Relaxed structures from a DFT study of these cases:
- the reaction Hthd → C11H19O2* + H* (by C-H scission; Hthd = 2,2,6,6-tetramethyl-3,5-heptanedione (enol)) on bare Mo(110)
- the reaction Hthd → thd* + H* (by O-H scission; Hthd = 2,2,6,6-tetramethyl-3,5-heptanedione (enol)) on bare Mo(110)
- 2,2,6,6-tetramethyl-3,5-heptanedione (enol) adsorbed on bare Mo(110)

They can include metastable forms and reference structures, such as a clean host or a free molecule. Learned potentials proposed many of the starting structures, and made any amorphous part.

A slab (Mo88), relaxed in r2SCAN+rVV10 with the first 44 atoms held:
88
Lattice="12.9631 0 0 -6.1003 11.8623 0 0 0 30" pbc="T T F"
Mo 6.482 0 6
Mo 9.15 0.539 6
Mo 11.819 1.078 6
Mo 1.525 1.618 6
Mo 4.194 2.157 6
Mo 6.863 2.696 6
Mo 9.532 3.235 6
Mo -0.762 3.774 6
Mo 1.906 4.314 6
Mo 4.575 4.853 6
Mo 7.244 5.392 6
Mo -3.05 5.931 6
Mo -0.381 6.47 6
Mo 2.288 7.01 6
Mo 4.957 7.549 6
Mo 7.625 8.088 6
Mo -2.669 8.627 6
Mo 0 9.166 6
Mo 2.669 9.706 6
Mo 5.338 10.245 6
Mo -4.957 10.784 6
Mo -2.288 11.323 6
Mo 0 0 8.223
Mo 2.669 0.539 8.223
Mo 5.338 1.078 8.223
Mo 8.007 1.618 8.223
Mo 10.676 2.157 8.223
Mo 0.381 2.696 8.223
Mo 3.05 3.235 8.223
Mo 5.719 3.774 8.223
Mo 8.388 4.314 8.223
Mo -1.906 4.853 8.223
Mo 0.763 5.392 8.223
Mo 3.431 5.931 8.223
Mo 6.1 6.47 8.223
Mo 8.769 7.01 8.223
Mo -1.525 7.549 8.223
Mo 1.144 8.088 8.223
Mo 3.813 8.627 8.223
Mo 6.482 9.166 8.223
Mo -3.813 9.706 8.223
Mo -1.144 10.245 8.223
Mo 1.525 10.784 8.223
Mo 4.194 11.323 8.223
Mo 6.482 0 10.454
Mo 9.151 0.539 10.454
Mo 11.819 1.079 10.454
Mo 1.525 1.618 10.454
Mo 4.194 2.157 10.454
Mo 6.863 2.696 10.454
Mo 9.532 3.235 10.454
Mo -0.762 3.774 10.454
Mo 1.906 4.313 10.454
Mo 4.575 4.853 10.454
Mo 7.245 5.392 10.454
Mo -3.05 5.931 10.454
Mo -0.382 6.47 10.454
Mo 2.288 7.009 10.454
Mo 4.957 7.549 10.454
Mo 7.625 8.088 10.454
Mo -2.669 8.627 10.455
Mo 0 9.166 10.454
Mo 2.669 9.705 10.454
Mo 5.338 10.245 10.454
Mo -4.957 10.784 10.454
Mo -2.288 11.323 10.454
Mo 0 0 12.584
Mo 2.669 0.54 12.585
Mo 5.338 1.078 12.586
Mo 8.006 1.617 12.584
Mo 10.676 2.157 12.585
Mo 0.381 2.696 12.586
Mo 3.05 3.235 12.585
Mo 5.718 3.774 12.585
Mo 8.389 4.314 12.585
Mo -1.907 4.853 12.585
Mo 0.762 5.391 12.584
Mo 3.432 5.931 12.585
Mo 6.101 6.471 12.585
Mo 8.769 7.009 12.585
Mo -1.525 7.548 12.585
Mo 1.145 8.089 12.585
Mo 3.813 8.627 12.585
Mo 6.482 9.166 12.586
Mo -3.813 9.705 12.585
Mo -1.143 10.245 12.585
Mo 1.524 10.784 12.585
Mo 4.194 11.323 12.585

A slab (C11H20Mo88O2), relaxed in r2SCAN+rVV10 with the first 44 atoms held:
121
Lattice="12.9631 0 0 -6.1003 11.8623 0 0 0 30" pbc="T T F"
Mo 6.482 0 6
Mo 9.15 0.539 6
Mo 11.819 1.078 6
Mo 1.525 1.618 6
Mo 4.194 2.157 6
Mo 6.863 2.696 6
Mo 9.532 3.235 6
Mo -0.762 3.774 6
Mo 1.906 4.314 6
Mo 4.575 4.853 6
Mo 7.244 5.392 6
Mo -3.05 5.931 6
Mo -0.381 6.47 6
Mo 2.288 7.01 6
Mo 4.956 7.549 6
Mo 7.625 8.088 6
Mo -2.669 8.627 6
Mo 0 9.166 6
Mo 2.669 9.706 6
Mo 5.338 10.245 6
Mo -4.956 10.784 6
Mo -2.288 11.323 6
Mo 0 0 8.223
Mo 2.669 0.539 8.223
Mo 5.338 1.078 8.223
Mo 8.007 1.618 8.223
Mo 10.676 2.157 8.223
Mo 0.381 2.696 8.223
Mo 3.05 3.235 8.223
Mo 5.719 3.774 8.223
Mo 8.388 4.314 8.223
Mo -1.906 4.853 8.223
Mo 0.763 5.392 8.223
Mo 3.431 5.931 8.223
Mo 6.1 6.47 8.223
Mo 8.769 7.01 8.223
Mo -1.525 7.549 8.223
Mo 1.144 8.088 8.223
Mo 3.813 8.627 8.223
Mo 6.482 9.166 8.223
Mo -3.813 9.706 8.223
Mo -1.144 10.245 8.223
Mo 1.525 10.784 8.223
Mo 4.194 11.323 8.223
Mo 9.149 0.547 10.447
Mo 11.82 1.065 10.445
Mo 1.513 1.635 10.423
Mo 6.859 2.71 10.443
Mo 9.539 3.237 10.444
Mo 1.891 4.323 10.427
Mo 7.238 5.389 10.435
Mo 4.955 7.54 10.443
Mo 7.63 8.09 10.442
Mo 0.004 9.157 10.448
Mo 5.334 10.238 10.444
Mo 4.189 2.142 10.498
Mo -0.766 3.773 10.455
Mo 4.556 4.837 10.469
Mo -3.049 5.93 10.45
Mo -0.386 6.475 10.46
Mo 2.292 7.011 10.459
Mo -2.666 8.63 10.465
Mo 2.665 9.706 10.456
Mo -4.947 10.781 10.458
Mo -2.281 11.319 10.494
Mo 0.38 11.855 10.462
Mo 5.433 1.11 12.643
Mo 8.053 1.608 12.563
Mo 10.69 2.155 12.598
Mo 0.342 2.701 12.551
Mo 5.798 3.783 12.615
Mo 8.402 4.293 12.59
Mo -1.914 4.847 12.588
Mo 0.759 5.395 12.563
Mo 3.439 5.94 12.598
Mo 6.11 6.458 12.573
Mo 8.769 6.976 12.575
Mo -1.514 7.566 12.584
Mo 1.131 8.108 12.587
Mo 3.813 8.62 12.587
Mo 6.449 9.154 12.575
Mo -1.175 10.243 12.643
Mo 1.564 10.767 12.567
Mo 4.194 11.306 12.589
Mo 6.851 11.856 12.583
Mo 2.533 0.546 12.696
Mo 3.033 3.216 12.686
Mo -3.879 9.625 12.655
O -1.625 11.815 14.12
O 5.241 2.683 14.508
C 3.265 0.342 14.729
C 2.97 1.775 14.713
C 3.809 2.995 14.738
H -2.767 9.468 14.781
H -4.545 9.923 14.805
H 3.669 5.875 14.975
H 2.024 1.95 15.21
H 5.759 2.546 15.318
H 5.301 5.235 15.315
H 1.612 4.453 15.399
C -3.593 9.894 15.378
C 4.278 5.299 15.695
H 0.797 0.164 15.914
C -3.253 11.293 15.887
C 3.651 3.931 15.957
H -3.761 9.185 16.192
C 2.172 4.154 16.29
H -1.211 10.705 16.379
H 4.29 5.898 16.61
C -4.48 11.845 16.613
H 1.699 3.267 16.715
C -2.07 11.174 16.863
H 2.088 4.956 17.026
H 1.843 0.912 17.141
H 5.419 3.23 17.089
H 4.34 0.292 17.23
C 4.33 3.309 17.191
H 3.924 2.319 17.401
H -4.822 11.117 17.35
H -2.356 10.565 17.724
H 4.155 3.938 18.067

A slab (C11H20Mo88O2), relaxed in r2SCAN+rVV10 with the first 44 atoms held:
121
Lattice="12.9631 0 0 -6.1003 11.8623 0 0 0 30" pbc="T T F"
Mo 6.482 0 6
Mo 9.15 0.539 6
Mo 11.819 1.078 6
Mo 1.525 1.618 6
Mo 4.194 2.157 6
Mo 6.863 2.696 6
Mo 9.532 3.235 6
Mo -0.762 3.774 6
Mo 1.906 4.314 6
Mo 4.575 4.853 6
Mo 7.244 5.392 6
Mo -3.05 5.931 6
Mo -0.381 6.47 6
Mo 2.288 7.01 6
Mo 4.956 7.549 6
Mo 7.625 8.088 6
Mo -2.669 8.627 6
Mo 0 9.166 6
Mo 2.669 9.706 6
Mo 5.338 10.245 6
Mo -4.956 10.784 6
Mo -2.288 11.323 6
Mo 0 0 8.223
Mo 2.669 0.539 8.223
Mo 5.338 1.078 8.223
Mo 8.007 1.618 8.223
Mo 10.676 2.157 8.223
Mo 0.381 2.696 8.223
Mo 3.05 3.235 8.223
Mo 5.719 3.774 8.223
Mo 8.388 4.314 8.223
Mo -1.906 4.853 8.223
Mo 0.763 5.392 8.223
Mo 3.431 5.931 8.223
Mo 6.1 6.47 8.223
Mo 8.769 7.01 8.223
Mo -1.525 7.549 8.223
Mo 1.144 8.088 8.223
Mo 3.813 8.627 8.223
Mo 6.482 9.166 8.223
Mo -3.813 9.706 8.223
Mo -1.144 10.245 8.223
Mo 1.525 10.784 8.223
Mo 4.194 11.323 8.223
Mo 11.82 1.071 10.444
Mo 1.506 1.645 10.408
Mo 9.533 3.238 10.445
Mo 1.889 4.323 10.421
Mo 7.236 5.391 10.433
Mo 9.91 5.933 10.447
Mo 4.962 7.541 10.444
Mo 7.629 8.091 10.448
Mo 5.337 10.243 10.447
Mo 0.385 11.851 10.442
Mo 9.147 0.546 10.451
Mo 4.182 2.145 10.508
Mo 6.842 2.69 10.467
Mo -0.771 3.779 10.453
Mo 4.559 4.838 10.471
Mo -0.387 6.476 10.46
Mo 2.293 7.011 10.46
Mo -2.666 8.629 10.458
Mo 0.004 9.16 10.455
Mo 2.675 9.701 10.453
Mo -4.938 10.79 10.459
Mo -2.281 11.331 10.495
Mo 0.354 2.703 12.547
Mo 0 0.003 12.582
Mo 8.06 1.591 12.566
Mo 10.685 2.152 12.594
Mo 5.802 3.755 12.644
Mo 8.389 4.294 12.573
Mo -1.907 4.857 12.582
Mo 0.77 5.388 12.565
Mo 3.433 5.953 12.574
Mo 6.103 6.466 12.575
Mo 8.773 6.988 12.57
Mo -1.517 7.541 12.584
Mo 1.147 8.093 12.587
Mo 3.82 8.623 12.593
Mo 6.458 9.17 12.567
Mo -3.847 9.656 12.648
Mo -1.158 10.24 12.594
Mo 1.56 10.763 12.555
Mo 4.2 11.309 12.589
Mo 2.567 0.553 12.694
Mo 5.429 1.048 12.704
Mo 3.023 3.223 12.683
O 5.339 2.543 14.291
O -1.401 11.79 14.524
C 3.286 0.337 14.743
C 3.073 1.801 14.705
C 4.035 2.915 14.688
H -4.577 9.926 14.724
H 4.966 5.569 14.934
H -2.8 9.497 14.896
H 2.159 2.068 15.221
H 5.272 0.137 15.284
H 2.493 5.24 15.289
C -3.684 9.927 15.39
H 0.678 0.282 15.538
H 6.136 4.479 15.705
C 5.141 4.917 15.805
C 4.05 3.854 15.92
C -3.419 11.351 15.882
C 2.708 4.556 16.119
H 1.87 3.859 16.191
H -3.943 9.247 16.205
C 1.359 0.081 16.374
H 5.131 5.556 16.69
H -1.565 10.638 16.811
H 1.507 1.009 16.93
H 5.258 2.407 17.016
H 2.734 5.142 17.041
H -5.232 11.231 17.039
C -2.438 11.245 17.065
C 4.357 3.009 17.167
H 3.998 0.361 17.408
H 3.521 2.349 17.399
H -2.932 10.751 17.904
H 4.525 3.653 18.033

A slab (C11H20Mo88O2), relaxed in r2SCAN+rVV10 with the first 44 atoms held:
121
Lattice="12.9631 0 0 -6.1003 11.8623 0 0 0 30" pbc="T T F"
Mo 6.482 0 6
Mo 9.15 0.539 6
Mo 11.819 1.078 6
Mo 1.525 1.618 6
Mo 4.194 2.157 6
Mo 6.863 2.696 6
Mo 9.532 3.235 6
Mo -0.762 3.774 6
Mo 1.906 4.314 6
Mo 4.575 4.853 6
Mo 7.244 5.392 6
Mo -3.05 5.931 6
Mo -0.381 6.47 6
Mo 2.288 7.01 6
Mo 4.956 7.549 6
Mo 7.625 8.088 6
Mo -2.669 8.627 6
Mo 0 9.166 6
Mo 2.669 9.706 6
Mo 5.338 10.245 6
Mo -4.956 10.784 6
Mo -2.288 11.323 6
Mo 0 0 8.223
Mo 2.669 0.539 8.223
Mo 5.338 1.078 8.223
Mo 8.007 1.618 8.223
Mo 10.676 2.157 8.223
Mo 0.381 2.696 8.223
Mo 3.05 3.235 8.223
Mo 5.719 3.774 8.223
Mo 8.388 4.314 8.223
Mo -1.906 4.853 8.223
Mo 0.763 5.392 8.223
Mo 3.431 5.931 8.223
Mo 6.1 6.47 8.223
Mo 8.769 7.01 8.223
Mo -1.525 7.549 8.223
Mo 1.144 8.088 8.223
Mo 3.813 8.627 8.223
Mo 6.482 9.166 8.223
Mo -3.813 9.706 8.223
Mo -1.144 10.245 8.223
Mo 1.525 10.784 8.223
Mo 4.194 11.323 8.223
Mo 6.48 0.005 10.447
Mo 4.189 2.154 10.446
Mo 6.864 2.708 10.448
Mo 4.591 4.866 10.449
Mo -3.037 5.915 10.432
Mo 2.283 7.009 10.447
Mo 4.957 7.53 10.435
Mo -2.654 8.607 10.418
Mo -0.004 9.178 10.442
Mo 2.668 9.699 10.444
Mo 9.149 0.539 10.455
Mo 11.817 1.088 10.458
Mo 1.52 1.613 10.465
Mo 9.529 3.231 10.459
Mo -0.756 3.77 10.463
Mo 1.91 4.314 10.454
Mo 7.261 5.407 10.475
Mo -0.373 6.469 10.453
Mo 7.627 8.091 10.475
Mo 5.337 10.252 10.455
Mo -4.954 10.79 10.491
Mo -2.301 11.327 10.46
Mo -1.484 7.537 12.546
Mo 6.36 9.183 12.546
Mo 2.713 0.598 12.65
Mo 5.353 1.084 12.58
Mo 7.994 1.625 12.583
Mo 10.686 2.133 12.587
Mo 0.374 2.682 12.583
Mo 3.052 3.254 12.578
Mo 5.714 3.798 12.568
Mo 8.381 4.288 12.625
Mo -1.897 4.848 12.558
Mo 0.781 5.394 12.588
Mo 3.439 5.956 12.586
Mo 1.133 8.09 12.591
Mo 3.775 8.641 12.567
Mo -1.148 10.246 12.583
Mo 1.519 10.794 12.591
Mo 4.135 11.346 12.562
Mo 6.057 6.492 12.689
Mo 8.781 7.021 12.665
Mo -3.686 9.679 12.687
Mo -6.073 11.849 12.654
O 7.138 10.161 14.221
C -4.156 8.412 14.694
C -4.55 9.829 14.71
H 3.072 0.402 14.827
H 8.746 4.27 14.819
O 6.664 7.119 14.752
C 8.129 7.097 14.767
H 1.268 0.695 14.922
H -2.357 5.93 15.137
H 6.308 7.917 15.171
H -3.183 8.33 15.163
H 7.05 4.686 15.313
C 2.15 0.307 15.447
C 8.1 4.726 15.605
H -2.02 10.168 15.763
C 8.574 6.147 15.908
C -4.125 10.72 15.891
C -2.871 6.109 16.091
H 2.321 0.976 16.295
H 8.241 4.068 16.467
H -2.474 7.031 16.52
C -2.808 10.261 16.518
H 6.79 11.086 16.544
H -2.608 5.294 16.768
C -5.246 10.674 16.944
H -2.913 9.306 17.036
H 6.85 6.57 17.191
C 7.94 6.603 17.232
H 7.526 9.647 17.264
H -2.48 10.999 17.252
H 8.253 7.62 17.477
H -4.96 11.253 17.824
H 8.263 5.951 18.047

A slab (C11H20Mo88O2), relaxed in r2SCAN+rVV10 with the first 44 atoms held:
121
Lattice="12.9631 0 0 -6.1003 11.8623 0 0 0 30" pbc="T T F"
Mo 6.482 0 6
Mo 9.15 0.539 6
Mo 11.819 1.078 6
Mo 1.525 1.618 6
Mo 4.194 2.157 6
Mo 6.863 2.696 6
Mo 9.532 3.235 6
Mo -0.762 3.774 6
Mo 1.906 4.314 6
Mo 4.575 4.853 6
Mo 7.244 5.392 6
Mo -3.05 5.931 6
Mo -0.381 6.47 6
Mo 2.288 7.01 6
Mo 4.956 7.549 6
Mo 7.625 8.088 6
Mo -2.669 8.627 6
Mo 0 9.166 6
Mo 2.669 9.706 6
Mo 5.338 10.245 6
Mo -4.956 10.784 6
Mo -2.288 11.323 6
Mo 0 0 8.223
Mo 2.669 0.539 8.223
Mo 5.338 1.078 8.223
Mo 8.007 1.618 8.223
Mo 10.676 2.157 8.223
Mo 0.381 2.696 8.223
Mo 3.05 3.235 8.223
Mo 5.719 3.774 8.223
Mo 8.388 4.314 8.223
Mo -1.906 4.853 8.223
Mo 0.763 5.392 8.223
Mo 3.431 5.931 8.223
Mo 6.1 6.47 8.223
Mo 8.769 7.01 8.223
Mo -1.525 7.549 8.223
Mo 1.144 8.088 8.223
Mo 3.813 8.627 8.223
Mo 6.482 9.166 8.223
Mo -3.813 9.706 8.223
Mo -1.144 10.245 8.223
Mo 1.525 10.784 8.223
Mo 4.194 11.323 8.223
Mo 6.47 0.019 10.424
Mo 11.814 1.092 10.443
Mo 1.532 1.618 10.445
Mo 6.846 2.705 10.426
Mo -0.769 3.772 10.435
Mo 9.912 5.922 10.443
Mo -0.376 6.472 10.442
Mo 4.96 7.54 10.447
Mo -2.672 8.62 10.445
Mo -4.959 10.791 10.448
Mo -2.287 11.31 10.445
Mo 9.144 0.526 10.499
Mo 4.189 2.156 10.455
Mo 9.512 3.22 10.47
Mo 1.907 4.312 10.451
Mo 4.57 4.857 10.46
Mo 7.249 5.394 10.459
Mo 2.291 7.012 10.465
Mo 7.621 8.089 10.455
Mo 0.01 9.163 10.458
Mo 2.676 9.703 10.495
Mo 5.337 10.236 10.46
Mo 2.684 0.537 12.598
Mo 5.3 1.083 12.551
Mo 10.756 2.165 12.614
Mo 0.393 2.674 12.589
Mo 3.044 3.229 12.586
Mo 5.718 3.776 12.564
Mo 8.394 4.322 12.596
Mo -1.898 4.84 12.575
Mo 0.762 5.358 12.574
Mo 3.442 5.946 12.584
Mo 6.09 6.491 12.586
Mo 8.768 7.002 12.588
Mo -1.557 7.536 12.574
Mo 3.782 8.626 12.642
Mo 6.521 9.151 12.568
Mo -3.812 9.689 12.59
Mo -1.155 10.239 12.582
Mo 4.291 11.353 12.647
Mo -6.056 11.851 12.564
Mo 7.991 1.602 12.689
Mo 1.078 8.007 12.656
Mo 1.389 10.793 12.697
O 3.325 10.197 14.118
O 10.207 1.053 14.504
C 7.929 0.164 14.713
C 8.778 1.377 14.738
C 2.116 10.592 14.73
H 2.188 7.856 14.781
H 0.408 8.308 14.797
H 8.737 4.258 14.987
H 6.986 0.345 15.213
H 10.729 0.925 15.314
H 6.625 2.911 15.382
H 10.337 3.566 15.357
C 1.358 8.282 15.374
C 9.308 3.659 15.718
C 1.693 9.681 15.886
H -0.359 10.411 15.895
C 8.635 2.31 15.961
H 1.187 7.572 16.187
C 7.159 2.577 16.277
H 3.731 9.092 16.39
H 9.32 4.25 16.638
C 0.46 10.232 16.601
H 6.649 1.699 16.677
C 2.87 9.561 16.869
H 7.09 3.367 17.027
H 10.36 1.524 17.106
H 0.676 11.163 17.13
C 9.276 1.658 17.2
H 3.178 10.54 17.239
H 0.113 9.504 17.337
H 8.822 0.688 17.406
H 2.578 8.952 17.727
H 9.125 2.294 18.074

A slab (C11H20Mo88O2), relaxed in r2SCAN+rVV10 with the first 44 atoms held:
121
Lattice="12.9631 0 0 -6.1003 11.8623 0 0 0 30" pbc="T T F"
Mo 6.482 0 6
Mo 9.15 0.539 6
Mo 11.819 1.078 6
Mo 1.525 1.618 6
Mo 4.194 2.157 6
Mo 6.863 2.696 6
Mo 9.532 3.235 6
Mo -0.762 3.774 6
Mo 1.906 4.314 6
Mo 4.575 4.853 6
Mo 7.244 5.392 6
Mo -3.05 5.931 6
Mo -0.381 6.47 6
Mo 2.288 7.01 6
Mo 4.956 7.549 6
Mo 7.625 8.088 6
Mo -2.669 8.627 6
Mo 0 9.166 6
Mo 2.669 9.706 6
Mo 5.338 10.245 6
Mo -4.956 10.784 6
Mo -2.288 11.323 6
Mo 0 0 8.223
Mo 2.669 0.539 8.223
Mo 5.338 1.078 8.223
Mo 8.007 1.618 8.223
Mo 10.676 2.157 8.223
Mo 0.381 2.696 8.223
Mo 3.05 3.235 8.223
Mo 5.719 3.774 8.223
Mo 8.388 4.314 8.223
Mo -1.906 4.853 8.223
Mo 0.763 5.392 8.223
Mo 3.431 5.931 8.223
Mo 6.1 6.47 8.223
Mo 8.769 7.01 8.223
Mo -1.525 7.549 8.223
Mo 1.144 8.088 8.223
Mo 3.813 8.627 8.223
Mo 6.482 9.166 8.223
Mo -3.813 9.706 8.223
Mo -1.144 10.245 8.223
Mo 1.525 10.784 8.223
Mo 4.194 11.323 8.223
Mo 11.827 1.072 10.449
Mo 1.523 1.63 10.441
Mo 9.524 3.233 10.449
Mo 1.898 4.33 10.433
Mo 7.23 5.383 10.448
Mo 9.903 5.926 10.448
Mo 4.957 7.545 10.448
Mo 7.626 8.092 10.438
Mo 5.345 10.248 10.447
Mo 0.386 11.847 10.435
Mo 9.154 0.547 10.451
Mo 4.19 2.151 10.466
Mo 6.842 2.684 10.466
Mo -0.771 3.767 10.451
Mo 4.559 4.841 10.474
Mo -0.392 6.465 10.454
Mo 2.285 7.019 10.455
Mo -2.672 8.631 10.454
Mo 0.003 9.154 10.452
Mo 2.678 9.711 10.454
Mo -4.932 10.803 10.466
Mo -2.27 11.336 10.465
Mo 0.737 5.395 12.549
Mo 1.57 10.763 12.549
Mo 0.019 0.013 12.57
Mo 8.048 1.609 12.571
Mo 10.671 2.15 12.588
Mo 0.356 2.689 12.561
Mo 8.372 4.302 12.58
Mo -1.931 4.852 12.589
Mo 3.42 5.992 12.622
Mo 6.111 6.49 12.565
Mo 8.76 7.004 12.588
Mo -1.544 7.516 12.569
Mo 1.135 8.096 12.57
Mo 3.832 8.645 12.576
Mo 6.472 9.173 12.584
Mo -3.834 9.686 12.561
Mo -1.146 10.205 12.602
Mo 4.209 11.323 12.595
Mo 5.387 1.006 12.667
Mo 3.017 3.262 12.659
Mo 5.73 3.831 12.683
Mo 2.73 0.622 12.755
H -1.926 9.806 14.597
O 5.352 1.113 14.693
H 2.777 6.181 14.668
C 3.988 0.844 14.788
C 3.138 2.029 14.784
C 3.647 3.428 14.762
O 5.104 3.532 14.761
H 5.425 2.581 14.94
H -4.181 10.735 14.977
H 1.069 4.398 15.079
H 4.521 5.911 15.165
H -0.439 10.677 15.217
H 2.188 1.92 15.293
C -1.464 10.377 15.444
C 3.474 5.816 15.463
C -2.342 11.571 15.814
C 3.114 4.385 15.851
C -3.793 11.124 15.931
C 1.601 4.292 16.035
H 1.642 0.072 16.238
H -1.43 9.637 16.247
H 3.298 6.521 16.28
H 1.291 3.346 16.483
H 1.261 5.094 16.694
H -3.878 10.324 16.671
H 5.237 0.62 17.14
H 4.875 4.176 17.126
C 4.22 0.23 17.188
C 3.792 4.069 17.194
H 3.554 1.018 17.541
H 3.564 3.052 17.514
H -1.908 11.282 17.92
H 3.427 4.752 17.964

A slab (C11H20Mo88O2), relaxed in r2SCAN+rVV10 with the first 44 atoms held:
121
Lattice="12.9631 0 0 -6.1003 11.8623 0 0 0 30" pbc="T T F"
Mo 6.482 0 6
Mo 9.15 0.539 6
Mo 11.819 1.078 6
Mo 1.525 1.618 6
Mo 4.194 2.157 6
Mo 6.863 2.696 6
Mo 9.532 3.235 6
Mo -0.762 3.774 6
Mo 1.906 4.314 6
Mo 4.575 4.853 6
Mo 7.244 5.392 6
Mo -3.05 5.931 6
Mo -0.381 6.47 6
Mo 2.288 7.01 6
Mo 4.956 7.549 6
Mo 7.625 8.088 6
Mo -2.669 8.627 6
Mo 0 9.166 6
Mo 2.669 9.706 6
Mo 5.338 10.245 6
Mo -4.956 10.784 6
Mo -2.288 11.323 6
Mo 0 0 8.223
Mo 2.669 0.539 8.223
Mo 5.338 1.078 8.223
Mo 8.007 1.618 8.223
Mo 10.676 2.157 8.223
Mo 0.381 2.696 8.223
Mo 3.05 3.235 8.223
Mo 5.719 3.774 8.223
Mo 8.388 4.314 8.223
Mo -1.906 4.853 8.223
Mo 0.763 5.392 8.223
Mo 3.431 5.931 8.223
Mo 6.1 6.47 8.223
Mo 8.769 7.01 8.223
Mo -1.525 7.549 8.223
Mo 1.144 8.088 8.223
Mo 3.813 8.627 8.223
Mo 6.482 9.166 8.223
Mo -3.813 9.706 8.223
Mo -1.144 10.245 8.223
Mo 1.525 10.784 8.223
Mo 4.194 11.323 8.223
Mo 1.526 1.619 10.442
Mo 4.19 2.157 10.445
Mo 6.851 2.691 10.446
Mo 1.901 4.319 10.449
Mo 7.271 5.373 10.411
Mo -3.047 5.929 10.437
Mo 5.329 10.245 10.445
Mo -2.28 11.33 10.423
Mo 0.388 11.859 10.449
Mo 9.147 0.543 10.456
Mo 11.826 1.072 10.458
Mo 9.535 3.226 10.459
Mo -0.766 3.775 10.452
Mo 4.577 4.865 10.456
Mo -0.388 6.473 10.453
Mo 2.288 7.014 10.457
Mo 4.964 7.554 10.489
Mo 7.602 8.076 10.492
Mo -2.685 8.611 10.474
Mo 0.001 9.163 10.453
Mo 2.673 9.705 10.454
Mo -4.966 10.765 10.468
Mo 8.4 4.29 12.544
Mo 12.939 0.019 12.573
Mo 2.657 0.536 12.583
Mo 5.325 1.063 12.586
Mo 7.987 1.602 12.597
Mo 10.678 2.163 12.591
Mo 0.383 2.711 12.594
Mo 3.037 3.22 12.575
Mo 5.712 3.76 12.586
Mo -1.913 4.858 12.575
Mo 0.743 5.383 12.58
Mo 3.37 5.895 12.628
Mo -1.52 7.554 12.603
Mo 1.131 8.096 12.568
Mo 3.827 8.625 12.584
Mo -3.765 9.791 12.581
Mo -1.132 10.277 12.569
Mo 1.54 10.796 12.59
Mo 4.185 11.34 12.57
Mo 6.084 6.354 12.678
Mo 8.729 6.957 12.712
Mo 6.459 9.229 12.737
O 8.076 8.943 14.144
O 5.454 8.389 14.617
C 7.311 6.755 14.743
C 8.422 7.702 14.737
H 3.39 5.448 14.768
C 5.854 6.969 14.765
H -1.7 7.519 14.957
H -2.229 9.244 15.019
H 3.185 7.218 15.148
H 5.552 4.288 15.241
H 7.576 5.819 15.217
H 5.706 8.924 15.392
C 3.561 6.26 15.514
C -2.207 8.295 15.564
C 5.038 6.307 15.893
H 9.805 5.7 15.962
C -3.609 7.83 15.952
C 5.508 4.877 16.166
H 2.935 5.961 16.359
H -4.233 9.86 16.44
H -1.583 8.436 16.45
H 6.49 4.841 16.642
C 9.488 6.481 16.661
H 4.798 4.382 16.832
C -4.207 8.875 16.909
H 8.552 6.172 17.131
H 4.774 8.125 17.107
C 5.183 7.114 17.195
H 7.738 8.604 17.199
H -2.72 6.557 17.445
H 6.229 7.178 17.499
H -3.607 8.941 17.819
H 4.632 6.622 18
